Relaxed structures: Cmc21 Sr2Nb2O7(010) on P42/mnm SnO2(100)

2 cells of Sr2Nb2O7(010) on 3 of SnO2(100), with [001] along [01-1]; the film is strained by +2.8% and −1.8% in the plane and −0.1% along its normal. The learned potential PET-MAD placed the film on the substrate, for up to three pairs of terminations. DFT then relaxed up to 6 Å on each side of the interface, with the rest of the substrate held and the rest of the film rigid, and the same atoms of each slab alone.

The interface (16 Nb, 104 O, 24 Sn and 16 Sr atoms), relaxed in r2SCAN+rVV10:
160
Lattice="3.2048 4.7519 0 -6.4097 4.7519 0 0 0 60.48" pbc="T T F"
O -0.001 1.725 7.475
O -3.206 6.477 7.475
O -0.001 6.477 7.475
Sn -1.603 2.321 8.51
Sn -4.808 7.073 8.51
Sn -1.603 7.073 8.51
O -3.205 3.425 9.369
O 0 3.425 9.369
O -3.205 8.177 9.369
O -4.809 5.725 10.027
O -1.604 5.725 10.027
O 1.601 5.725 10.027
Sn -0.001 0.005 10.911
Sn -3.206 4.757 10.911
Sn -0.001 4.757 10.911
O -4.809 3.822 11.819
O -1.604 3.822 11.819
O 1.601 3.822 11.819
O 0 1.451 12.371
O -3.205 6.203 12.371
O 0 6.203 12.371
Sn -1.602 2.376 13.283
Sn 1.602 2.376 13.283
Sn -1.602 7.128 13.283
O -3.205 3.299 14.207
O 0 3.3 14.207
O -3.205 8.052 14.207
O -4.807 5.676 14.736
O -1.602 5.676 14.736
O 1.602 5.676 14.736
Sn 0 0 15.659
Sn -3.205 4.752 15.659
Sn 0 4.752 15.659
O -4.807 3.828 16.583
O -1.602 3.828 16.583
O 1.602 3.828 16.583
O 0 1.452 17.112
O -3.205 6.204 17.112
O 0 6.204 17.112
Sn -1.602 2.376 18.035
Sn 1.602 2.376 18.035
Sn -1.602 7.128 18.035
O -3.205 3.299 18.959
O 0 3.3 18.959
O -3.205 8.052 18.959
O -4.807 5.676 19.488
O -1.602 5.676 19.488
O 1.602 5.676 19.488
Sn 0 0 20.411
Sn -3.205 4.752 20.411
Sn 0 4.752 20.411
O -4.796 3.821 21.329
O -1.61 3.813 21.299
O 1.605 3.793 21.287
O -0.019 1.411 21.897
O -3.158 6.173 21.9
O -0.015 6.179 21.924
Sn -4.789 7.091 22.742
Sn -1.63 2.433 22.787
Sn -1.581 7.152 22.84
O 0.027 3.388 23.526
O -3.2 8.118 23.608
O -3.226 3.413 23.742
O 1.594 5.862 24.309
O -4.769 5.83 24.355
O -1.596 5.842 24.497
Sn -0.002 0.002 25.05
Sn 0.018 4.636 25.069
Sn -3.178 4.739 25.42
O -1.509 3.693 25.971
O 1.631 3.977 25.985
O -4.932 4.13 26.24
O -2.84 5.284 27.613
O 0.651 2.449 27.964
Sr -1.733 2.665 28.183
O -0.902 7.218 28.33
O 2.031 5.037 28.399
Sr -5.141 4.849 28.656
Nb -1.953 6.029 29.124
Nb 1.256 3.626 29.206
O -0.617 4.53 29.458
O -3.483 7.275 29.529
O -3.192 4.514 30.515
O 0.36 1.933 30.613
O 1.688 4.425 31.118
O -1.4 6.75 31.059
Nb -0.5 1.091 32.003
Nb -3.72 3.482 31.97
Sr -3.709 7.038 32.127
O -2.104 2.255 32.166
Sr -0.527 4.66 32.157
O -5.4 4.478 32.255
O 0.332 2.287 33.324
O -2.873 4.663 33.324
O 1.937 4.662 33.739
O -1.268 7.038 33.739
O -0.548 4.55 34.837
O -3.753 6.926 34.837
Sr -2.091 2.29 34.911
Sr -5.295 4.666 34.911
Nb 1.137 3.47 35.081
Nb -2.068 5.846 35.081
O 0.157 2.029 35.998
O -3.047 4.404 35.998
O 1.778 4.432 36.505
O -1.427 6.808 36.505
O -2.085 2.269 37.559
O -5.29 4.645 37.559
Nb -0.374 1.242 37.853
Nb -3.579 3.618 37.853
O 0.464 2.496 38.867
O -2.741 4.872 38.867
Sr -0.271 4.981 39.026
Sr -3.476 7.357 39.026
O 2.156 4.985 39.265
O -1.049 7.361 39.265
O -1.048 3.799 41.111
O -4.253 6.175 41.111
Sr -0.272 1.421 41.347
Sr -3.477 3.797 41.347
O 0.462 6.064 41.508
O -2.743 8.44 41.508
Nb -0.377 4.812 42.522
Nb -3.582 7.188 42.522
O 1.121 3.459 42.816
O -2.084 5.835 42.816
O -1.424 3.244 43.873
O -4.629 5.62 43.873
O 0.156 5.593 44.377
O -3.048 7.969 44.377
Nb -2.067 2.281 45.294
Nb -5.272 4.657 45.294
O -0.549 0.985 45.537
O -3.754 3.36 45.537
Sr 1.114 3.479 45.464
Sr -2.091 5.855 45.464
O -1.271 3.475 46.638
O -4.476 5.851 46.638
O 0.335 5.85 47.053
O -2.87 8.226 47.053
Sr -0.504 1.105 48.244
O 1.056 3.366 48.164
Sr -3.708 3.481 48.244
O -2.149 5.742 48.164
Nb -0.498 4.659 48.388
Nb -3.703 7.035 48.388
O -1.452 3.208 49.297
O -4.657 5.584 49.297
O 0.163 5.571 49.842
O -3.042 7.947 49.842
O -0.442 1.147 50.873
O -3.647 3.523 50.873
Nb -1.931 2.513 51.248
Nb -5.136 4.889 51.248
Sr 1.372 3.875 51.82
Sr -1.833 6.251 51.82
O -1.06 3.812 52.14
O -4.265 6.188 52.14
O 0.535 6.183 52.512
O -2.67 8.559 52.512

The strained slab of Cmc21 Sr2Nb2O7(010) alone (16 Nb, 56 O and 16 Sr atoms), relaxed in r2SCAN+rVV10:
88
Lattice="3.2048 4.7519 0 -6.4097 4.7519 0 0 0 38.4" pbc="T T F"
O 0.591 2.59 6.874
O -2.612 4.965 6.874
O 2.202 4.958 7.247
O -1.005 7.336 7.247
Sr -1.778 2.653 7.547
Sr -4.982 5.03 7.543
Nb 1.331 3.661 8.144
Nb -1.874 6.038 8.144
O -0.383 4.681 8.517
O -3.591 7.053 8.518
O 0.234 1.998 9.559
O -2.964 4.368 9.559
O 1.82 4.38 10.086
O -1.385 6.757 10.086
Nb -0.439 1.07 11.004
Nb -3.643 3.446 11.004
Sr -0.444 4.646 11.142
Sr -3.649 7.023 11.143
O -2.089 2.147 11.225
O -5.292 4.526 11.222
O 0.398 2.259 12.334
O -2.807 4.634 12.334
O 2.004 4.634 12.749
O -1.201 7.01 12.749
O -0.482 4.521 13.848
O -3.687 6.897 13.848
Sr -2.024 2.262 13.921
Sr -5.229 4.637 13.921
Nb 1.203 3.441 14.092
Nb -2.002 5.817 14.092
O 0.224 2 15.009
O -2.981 4.376 15.009
O 1.844 4.403 15.515
O -1.361 6.779 15.515
O -2.018 2.24 16.569
O -5.223 4.616 16.569
Nb -0.308 1.214 16.864
Nb -3.513 3.59 16.864
O 0.53 2.467 17.877
O -2.675 4.843 17.877
Sr -0.205 4.952 18.036
Sr -3.409 7.328 18.036
O 2.222 4.957 18.276
O -0.982 7.333 18.276
O -0.982 3.771 20.121
O -4.186 6.147 20.121
Sr -0.206 1.393 20.357
Sr -3.411 3.769 20.357
O 0.529 6.035 20.518
O -2.676 8.411 20.518
Nb -0.311 4.784 21.533
Nb -3.516 7.16 21.533
O 1.187 3.43 21.826
O -2.018 5.806 21.826
O -1.358 3.215 22.883
O -4.563 5.591 22.883
O 0.223 5.564 23.387
O -2.982 7.94 23.387
Nb -2.001 2.252 24.304
Nb -5.206 4.628 24.304
O -0.483 0.956 24.547
O -3.687 3.332 24.547
Sr 1.18 3.45 24.474
Sr -2.025 5.826 24.474
O -1.205 3.447 25.648
O -4.409 5.822 25.648
O 0.401 5.822 26.063
O -2.804 8.197 26.063
O 1.122 3.337 27.174
O -2.083 5.713 27.174
Sr -0.437 1.077 27.255
Sr -3.642 3.453 27.255
Nb -0.432 4.63 27.398
Nb -3.637 7.006 27.398
O -1.386 3.179 28.307
O -4.591 5.555 28.307
O 0.229 5.543 28.853
O -2.975 7.919 28.853
O -0.375 1.119 29.884
O -3.58 3.495 29.884
Nb -1.865 2.485 30.258
Nb -5.07 4.861 30.258
Sr 1.438 3.847 30.83
Sr -1.767 6.223 30.83
O -0.994 3.783 31.15
O -4.199 6.159 31.15
O 0.601 6.154 31.522
O -2.604 8.53 31.522
